Relaxed surfaces of BaYNi (Cmcm)

Miller indices refer to the conventional cell with roughly a = 3.9 Å, b = 23.9 Å, c = 4.1 Å. A slab's termination, or an adsorbate's site, needn't be the most stable one. Unless it was free, the lattice is the bulk crystal's, which may come from another functional.

A (010) slab with H added as an adsorbate (8 Ba, 1 H, 8 Ni and 8 Y atoms), relaxed in RPBE with the first 12 atoms held:
25
Lattice="0 8.5338 0 -7.7069 -4.2669 0 0 0 24.0768" pbc="T T F"
Ba -3.853 1.067 6.654
Ba 0 1.067 6.654
Ba -3.853 5.334 6.654
Ba 0 5.334 6.654
Y -5.78 -1.067 9.442
Y -1.927 -1.067 9.442
Y -5.78 3.2 9.442
Y -1.927 3.2 9.442
Ni -3.853 1.067 9.977
Ni 0 1.067 9.977
Ni -3.853 5.334 9.977
Ni 0 5.334 9.977
Ni -7.698 -1.07 11.589
Ni -3.858 -1.084 11.603
Ni -7.702 3.216 11.59
Ni -3.863 3.201 11.606
Y -5.777 1.066 12.125
Y -1.945 1.068 12.132
Y -1.91 5.329 12.131
Y -5.779 5.333 12.175
H -5.801 -3.175 14.527
Ba -3.851 -1.388 14.94
Ba -7.698 3.504 14.931
Ba -7.666 -0.85 14.956
Ba -3.877 2.955 14.972

A (010) slab with H added as an adsorbate (8 Ba, 1 H, 8 Ni and 8 Y atoms), relaxed in RPBE with the first 12 atoms held:
25
Lattice="0 8.5338 0 -7.7069 -4.2669 0 0 0 24.0768" pbc="T T F"
Ba -3.853 1.067 6.654
Ba 0 1.067 6.654
Ba -3.853 5.334 6.654
Ba 0 5.334 6.654
Y -5.78 -1.067 9.442
Y -1.927 -1.067 9.442
Y -5.78 3.2 9.442
Y -1.927 3.2 9.442
Ni -3.853 1.067 9.977
Ni 0 1.067 9.977
Ni -3.853 5.334 9.977
Ni 0 5.334 9.977
Ni -3.845 -1.06 11.599
Ni -3.845 3.193 11.599
Ni -0.009 3.192 11.602
Ni -0.009 7.475 11.602
Y -5.793 1.067 12.132
Y -5.77 5.334 12.132
Y -1.925 5.334 12.128
Y -1.925 1.067 12.177
H -1.916 1.067 14.55
Ba -3.827 -1.029 14.92
Ba -3.827 3.163 14.92
Ba -0.022 3.167 14.933
Ba -0.022 7.5 14.933

A (010) slab (8 Ba, 8 Ni and 8 Y atoms), relaxed in RPBE with the first 12 atoms held:
24
Lattice="0 8.5338 0 -7.7069 -4.2669 0 0 0 24.0768" pbc="T T F"
Ba -3.853 1.067 6.654
Ba 0 1.067 6.654
Ba -3.853 5.334 6.654
Ba 0 5.334 6.654
Y -5.78 -1.067 9.442
Y -1.927 -1.067 9.442
Y -5.78 3.2 9.442
Y -1.927 3.2 9.442
Ni -3.853 1.067 9.977
Ni 0 1.067 9.977
Ni -3.853 5.334 9.977
Ni 0 5.334 9.977
Ni -7.705 -1.059 11.594
Ni -3.855 -1.079 11.602
Ni -7.705 3.211 11.597
Ni -3.856 3.191 11.602
Y -5.778 1.066 12.131
Y -1.932 1.066 12.132
Y -5.778 5.332 12.129
Y -1.922 5.332 12.131
Ba -3.856 -1.439 14.988
Ba -3.862 2.835 14.978
Ba -0.001 3.572 14.976
Ba -0.005 7.847 14.992
